Relaxed structures from a DFT study of the aqueous oxidation of the Ge-Si bond of Ge(SiH3)2(OH)-SiH3 (a cluster model of SiGe) by peracetic acid; 3 further explicit waters, multistep oxidation

They can include metastable forms and fragments. Learned potentials proposed many of the starting structures.

The reactants' complex (2 C, 1 Ge, 20 H, 7 O and 3 Si atoms, singlet), relaxed in B3LYP-D4 in a continuum of water:
33
pbc="F F F"
O -0.271 0.722 0.294
Ge -1.547 0.256 -0.978
Si -0.342 -1.197 -2.459
Si -2.248 2.326 -1.969
Si -3.263 -0.881 0.261
O 2.094 1.556 -0.317
O 2.529 0.49 -1.165
C 3.189 -0.493 -0.506
C 3.678 -1.531 -1.47
O 3.346 -0.505 0.696
O 0.691 -1.354 1.798
O -1.305 1.917 2.47
O -0.471 -0.198 3.999
H 1.654 -1.255 1.713
H -1.332 -1.973 -3.25
H 0.518 -0.423 -3.386
H 0.491 -2.13 -1.662
H -3.247 2.061 -3.037
H -2.858 3.198 -0.933
H -1.072 3.017 -2.557
H -4.324 -1.341 -0.671
H -2.679 -2.055 0.958
H -3.857 0.036 1.266
H 0.031 -0.666 3.284
H 4.776 -1.572 -1.402
H 3.375 -1.314 -2.502
H 3.279 -2.507 -1.157
H -1.007 1.225 3.114
H 0.336 -0.657 1.193
H 1.143 1.266 -0.087
H -0.838 2.726 2.73
H 0.188 0.011 4.678
H -0.657 1.243 1.051

The products' complex (2 C, 1 Ge, 20 H, 7 O and 3 Si atoms, singlet), relaxed in B3LYP-D4 in a continuum of water:
33
pbc="F F F"
O 1.585 0.538 -0.091
Ge 0.859 -0.23 -1.574
Si 2.073 -2.216 -2.178
Si 0.491 1.631 -3.056
Si -2.298 -0.181 -1.024
O -0.782 -0.839 -1.003
O -1.063 0.818 2.094
C -0.873 1.988 1.768
C -1.788 3.11 2.166
O 0.139 2.37 1.014
O 2.729 -1.171 1.633
O 0.26 -1.601 2.626
O -0.612 -3.159 0.511
H 2.042 -0.096 0.529
H 1.32 -2.902 -3.256
H 3.414 -1.814 -2.668
H 2.198 -3.094 -0.992
H -0.647 1.31 -3.953
H 0.181 2.834 -2.247
H 1.723 1.85 -3.851
H -2.991 -0.532 -2.289
H -3.062 -0.733 0.118
H -2.219 1.298 -0.926
H -1.506 -3.523 0.598
H -2.463 2.792 2.969
H -2.384 3.397 1.284
H -1.207 3.992 2.474
H 1.871 -1.373 2.097
H 3.273 -0.711 2.29
H -0.159 -0.741 2.409
H -0.09 -2.221 1.944
H -0.71 -2.379 -0.08
H 0.694 1.589 0.663

An intermediate (2 C, 1 Ge, 20 H, 7 O and 3 Si atoms, singlet), relaxed in B3LYP-D4 in a continuum of water:
33
pbc="F F F"
O 1.977 -0.021 -0.648
Ge 0.437 -0.658 -1.683
Si 1.046 -2.954 -2.067
Si 0.81 0.679 -3.646
Si -1.785 -0.353 -0.787
O -0.874 0.17 0.814
O -1.824 0.613 1.821
C -1.695 1.904 2.142
C -2.707 2.314 3.171
O -0.857 2.649 1.659
O 2.695 -1.705 1.152
O 0.212 -1.962 2.13
O 1.529 2.312 0.332
H 2.297 -0.648 0.095
H 0.155 -3.501 -3.121
H 2.457 -3.051 -2.521
H 0.876 -3.751 -0.826
H -0.237 0.398 -4.662
H 0.758 2.118 -3.281
H 2.143 0.38 -4.229
H -2.187 -0.831 -2.212
H -2.506 -1.435 -0.057
H -2.482 0.962 -0.849
H 1.807 0.903 -0.242
H -3.366 1.486 3.456
H -3.301 3.144 2.759
H -2.169 2.688 4.056
H 1.817 -1.87 1.594
H 3.27 -1.333 1.838
H -0.203 -1.208 1.64
H -0.233 -2.755 1.794
H 0.637 2.345 0.753
H 1.504 2.974 -0.376
